Relaxed structures from a DFT study of CH2CHC adsorbed on Si-terminated Mo3Si(110)

They can include metastable forms and reference structures, such as a clean host or a free molecule. Learned potentials proposed many of the starting structures, and made any amorphous part.

A slab (C3H3Mo48Si24), relaxed in rev-vdW-DF2 with the first 32 atoms held:
78
Lattice="11.9807 0 0 -3.9936 11.2955 0 0 0 22.5" pbc="T T F"
Si 5.99 0 6
Si 9.984 1.412 6
Si 1.997 2.824 6
Si 5.99 4.236 6
Si -1.997 5.648 6
Si 1.997 7.06 6
Si 5.99 8.472 6
Si -1.997 9.884 6
Mo 0.499 0.706 6.865
Mo 3.494 0.706 6.865
Mo -0.499 3.53 6.865
Mo 8.486 3.53 6.865
Mo 4.493 6.354 6.865
Mo 7.488 6.354 6.865
Mo 0.499 9.178 6.865
Mo 3.494 9.178 6.865
Mo 7.987 0.706 7.729
Mo 5.99 2.118 7.729
Mo 3.994 3.53 7.729
Mo 1.997 4.942 7.729
Mo 0 6.354 7.729
Mo -1.997 7.766 7.729
Mo 7.987 9.178 7.729
Mo 5.99 10.589 7.729
Mo 1.498 2.118 8.594
Mo 10.483 2.118 8.594
Mo 6.489 4.942 8.594
Mo 9.485 4.942 8.594
Mo 2.496 7.766 8.594
Mo 5.491 7.766 8.594
Mo -1.498 10.589 8.594
Mo 1.498 10.589 8.594
Si 0.011 0.016 9.441
Si 3.986 1.396 9.441
Si 7.996 2.834 9.434
Si 0.005 4.241 9.43
Si 3.998 5.666 9.431
Si 7.977 7.049 9.435
Si 0.016 8.477 9.426
Si 3.985 9.877 9.431
Mo 9.426 0.624 10.32
Mo 6.552 0.788 10.322
Mo 5.435 3.443 10.321
Mo 2.547 3.608 10.309
Mo -1.452 6.424 10.324
Mo -2.543 9.094 10.312
Mo 6.549 9.268 10.318
Mo 1.446 6.275 10.381
Mo 9.98 3.533 11.147
Mo 4.01 7.787 11.147
Mo 1.995 0.707 11.16
Mo 0.002 2.126 11.171
Mo 7.97 4.93 11.164
Mo 5.993 6.356 11.153
Mo 1.999 9.19 11.156
Mo -0.004 10.593 11.172
Mo 3.579 5.01 12.04
Mo 4.438 2.054 12.117
Mo 7.533 2.179 12.112
Mo 8.399 7.711 12.072
Mo -0.426 7.814 12.102
Mo 4.449 10.533 12.114
Mo 7.536 10.653 12.11
Mo 0.392 4.826 12.15
Si 6.036 0.074 12.692
Si 9.939 1.351 12.687
Si 2.05 2.903 12.7
Si 5.938 4.161 12.689
Si 9.917 5.687 12.748
Si 6.027 8.548 12.694
Si -2.041 9.811 12.694
Si 2.091 7.12 12.753
C -0.537 6.274 13.612
C 0.495 5.718 14.382
C 1.76 6.538 14.566
H 2.593 5.932 14.959
H 0.3 4.907 15.096
H 1.611 7.396 15.246

A slab (C3H3Mo48Si24), relaxed in rev-vdW-DF2 with the first 32 atoms held:
78
Lattice="11.9807 0 0 -3.9936 11.2955 0 0 0 22.5" pbc="T T F"
Si 5.99 0 6
Si 9.984 1.412 6
Si 1.997 2.824 6
Si 5.99 4.236 6
Si -1.997 5.648 6
Si 1.997 7.06 6
Si 5.99 8.472 6
Si -1.997 9.884 6
Mo 0.499 0.706 6.865
Mo 3.494 0.706 6.865
Mo -0.499 3.53 6.865
Mo 8.486 3.53 6.865
Mo 4.493 6.354 6.865
Mo 7.488 6.354 6.865
Mo 0.499 9.178 6.865
Mo 3.494 9.178 6.865
Mo 7.987 0.706 7.729
Mo 5.99 2.118 7.729
Mo 3.994 3.53 7.729
Mo 1.997 4.942 7.729
Mo 0 6.354 7.729
Mo -1.997 7.766 7.729
Mo 7.987 9.178 7.729
Mo 5.99 10.589 7.729
Mo 1.498 2.118 8.594
Mo 10.483 2.118 8.594
Mo 6.489 4.942 8.594
Mo 9.485 4.942 8.594
Mo 2.496 7.766 8.594
Mo 5.491 7.766 8.594
Mo -1.498 10.589 8.594
Mo 1.498 10.589 8.594
Si 0.008 0.009 9.435
Si 3.991 1.411 9.432
Si 7.994 2.839 9.438
Si -0.012 4.226 9.438
Si 3.997 5.652 9.425
Si 7.981 7.052 9.429
Si 0.014 8.485 9.444
Si 3.982 9.867 9.443
Mo 9.428 0.614 10.318
Mo 6.538 0.792 10.312
Mo 2.531 3.596 10.332
Mo 1.456 6.269 10.321
Mo -1.439 6.443 10.317
Mo -2.556 9.093 10.319
Mo 6.551 9.261 10.321
Mo 5.433 3.473 10.362
Mo 1.992 0.702 11.145
Mo 8.002 4.964 11.15
Mo 5.993 6.358 11.135
Mo -0.022 2.096 11.161
Mo 9.981 3.525 11.156
Mo 3.991 7.764 11.172
Mo 2.001 9.179 11.171
Mo -0.001 10.584 11.173
Mo 4.386 2.044 12.123
Mo 7.548 2.186 12.073
Mo 0.418 4.873 12.076
Mo 3.574 5.027 12.129
Mo 8.442 7.707 12.113
Mo -0.448 7.82 12.115
Mo 4.432 10.519 12.108
Mo 7.529 10.649 12.113
Si 6.023 0.094 12.704
Si 9.922 1.335 12.689
Si 1.923 2.869 12.75
Si -1.954 5.717 12.691
Si 1.955 6.972 12.71
Si 6.031 8.53 12.687
Si -2.043 9.819 12.687
Si 6.114 4.246 12.781
C 3.558 3.233 13.619
C 3.972 4.321 14.397
C 5.458 4.519 14.585
H 5.706 5.532 14.936
H 3.274 4.841 15.065
H 5.891 3.78 15.284

A slab (C3H3Mo48Si24), relaxed in rev-vdW-DF2 with the first 32 atoms held:
78
Lattice="11.9807 0 0 -3.9936 11.2955 0 0 0 22.5" pbc="T T F"
Si 5.99 0 6
Si 9.984 1.412 6
Si 1.997 2.824 6
Si 5.99 4.236 6
Si -1.997 5.648 6
Si 1.997 7.06 6
Si 5.99 8.472 6
Si -1.997 9.884 6
Mo 0.499 0.706 6.865
Mo 3.494 0.706 6.865
Mo -0.499 3.53 6.865
Mo 8.486 3.53 6.865
Mo 4.493 6.354 6.865
Mo 7.488 6.354 6.865
Mo 0.499 9.178 6.865
Mo 3.494 9.178 6.865
Mo 7.987 0.706 7.729
Mo 5.99 2.118 7.729
Mo 3.994 3.53 7.729
Mo 1.997 4.942 7.729
Mo 0 6.354 7.729
Mo -1.997 7.766 7.729
Mo 7.987 9.178 7.729
Mo 5.99 10.589 7.729
Mo 1.498 2.118 8.594
Mo 10.483 2.118 8.594
Mo 6.489 4.942 8.594
Mo 9.485 4.942 8.594
Mo 2.496 7.766 8.594
Mo 5.491 7.766 8.594
Mo -1.498 10.589 8.594
Mo 1.498 10.589 8.594
Si 3.991 1.395 9.434
Si 8.001 2.83 9.438
Si -0.004 4.226 9.433
Si 3.994 5.66 9.421
Si 7.976 7.053 9.433
Si 0.007 8.492 9.447
Si 3.991 9.871 9.429
Si 0.003 0.003 9.456
Mo 9.459 0.607 10.342
Mo 6.569 0.765 10.314
Mo 5.429 3.436 10.314
Mo 2.554 3.616 10.315
Mo 1.435 6.275 10.319
Mo -1.434 6.441 10.313
Mo -2.58 9.117 10.316
Mo 6.542 9.266 10.321
Mo 7.983 4.945 11.149
Mo 5.972 6.327 11.128
Mo 2.002 0.722 11.155
Mo 0.004 2.123 11.155
Mo 9.993 3.569 11.15
Mo 3.982 7.769 11.158
Mo 1.996 9.185 11.18
Mo 0.004 10.598 11.167
Mo 4.453 2.049 12.109
Mo 7.512 2.227 12.062
Mo 0.453 4.884 12.107
Mo 3.538 5.011 12.096
Mo 8.42 7.675 12.071
Mo -0.464 7.834 12.119
Mo 4.496 10.496 12.195
Mo 7.542 10.714 12.31
Si 6.051 0.071 12.702
Si 9.924 1.521 12.714
Si 2.043 2.893 12.687
Si 5.929 4.183 12.689
Si -1.953 5.733 12.688
Si 1.944 6.998 12.693
Si 6.044 8.431 12.65
Si -2.043 9.813 12.674
C 5.833 11.247 13.688
H 0.362 0.891 14.418
C 6.801 10.666 14.555
C -3.86 11.138 14.627
H 6.57 9.709 15.039
H -3.131 10.601 15.235
